Relaxed surfaces of Hf3Sn (I4/mmm)

Miller indices refer to the conventional cell with roughly a = 4.3 Å, c = 9.4 Å. A slab's termination, or an adsorbate's site, needn't be the most stable one. Unless it was free, the lattice is the bulk crystal's, which may come from another functional.

A (112) slab (18 Hf and 6 Sn atoms), relaxed in r2SCAN:
24
Lattice="5.6011 0 0 0 6.0838 0 0 0 27.771" pbc="T T F"
Sn 0.091 3.042 7.296
Hf 0.072 0 7.601
Hf 2.86 1.474 7.626
Hf 2.86 4.609 7.626
Hf 3.947 3.042 9.989
Sn 3.966 0 10.081
Hf 1.147 1.5 10.064
Hf 1.147 4.584 10.064
Hf 2.293 0 12.626
Hf 5.098 1.523 12.611
Sn 2.315 3.042 12.596
Hf 5.098 4.56 12.611
Hf 0.649 3.042 15.145
Sn 0.627 0 15.175
Hf 3.445 1.519 15.16
Hf 3.445 4.565 15.16
Hf 1.795 1.542 17.707
Sn 4.577 3.042 17.69
Hf 1.795 4.542 17.707
Hf 4.596 0 17.782
Hf 0.081 1.567 20.145
Hf 0.081 4.516 20.145
Hf 2.87 3.042 20.17
Sn 2.851 0 20.475

A (001) slab (9 Hf and 3 Sn atoms), relaxed in r2SCAN with the first 4 atoms held:
12
Lattice="4.3019 0 0 0 4.3019 0 0 0 26.7576" pbc="T T F"
Sn 0 0 12.203
Hf 2.151 2.151 12.203
Hf 2.151 0 14.555
Hf 0 2.151 14.555
Sn 2.151 2.151 7.503
Hf 0 0 7.597
Hf 2.151 0 9.819
Hf 0 2.151 9.819
Hf 0 0 16.92
Sn 2.151 2.151 16.879
Hf 2.151 0 19.12
Hf 0 2.151 19.12

A (100) slab (21 Hf and 7 Sn atoms), relaxed in r2SCAN:
28
Lattice="4.3019 0 0 0 9.4061 0 0 0 27.9057" pbc="T T F"
Sn 0 4.703 7.393
Hf 0 0 7.56
Hf 2.151 2.406 7.583
Hf 2.151 7.001 7.583
Sn 2.151 0 9.626
Hf 0 2.311 9.649
Hf 2.151 4.703 9.602
Hf 0 7.095 9.649
Hf 0 0 11.819
Hf 2.151 2.337 11.807
Sn 0 4.703 11.778
Hf 2.151 7.069 11.807
Sn 2.151 0 13.953
Hf 0 2.342 13.953
Hf 2.151 4.703 13.953
Hf 0 7.064 13.953
Hf 0 0 16.087
Hf 2.151 2.337 16.099
Sn 0 4.703 16.127
Hf 2.151 7.069 16.099
Sn 2.151 0 18.279
Hf 0 2.311 18.256
Hf 2.151 4.703 18.304
Hf 0 7.095 18.256
Hf 0 0 20.346
Hf 2.151 2.406 20.322
Hf 2.151 7.001 20.322
Sn 0 4.703 20.512

A (114) slab (21 Hf and 7 Sn atoms), relaxed in r2SCAN with the first 12 atoms held:
28
Lattice="6.0838 0 0 3.0419 7.6897 0 0 0 27.0929" pbc="T T F"
Hf 4.563 5.518 11.221
Hf 7.605 5.518 11.221
Sn 3.042 0.47 12.151
Hf 6.084 0.47 12.151
Hf 1.521 3.111 13.081
Hf 4.563 3.111 13.081
Sn 3.042 5.753 14.012
Hf 6.084 5.753 14.012
Hf 1.521 0.705 14.942
Hf 4.563 0.705 14.942
Hf 3.042 3.346 15.872
Sn 6.084 3.346 15.872
Hf 1.498 2.805 7.757
Hf 4.586 2.805 7.757
Sn 3.042 5.434 8.29
Hf 6.084 5.279 8.521
Hf 1.513 0.26 9.413
Hf 4.571 0.26 9.413
Hf 3.042 2.874 10.298
Sn 6.084 2.898 10.36
Hf 4.586 5.998 16.766
Hf 7.582 5.998 16.766
Hf 6.084 0.863 17.824
Sn 3.042 0.964 17.791
Hf 1.446 3.603 18.523
Hf 4.638 3.603 18.523
Hf 6.084 6.179 19.388
Sn 3.042 6.028 19.616
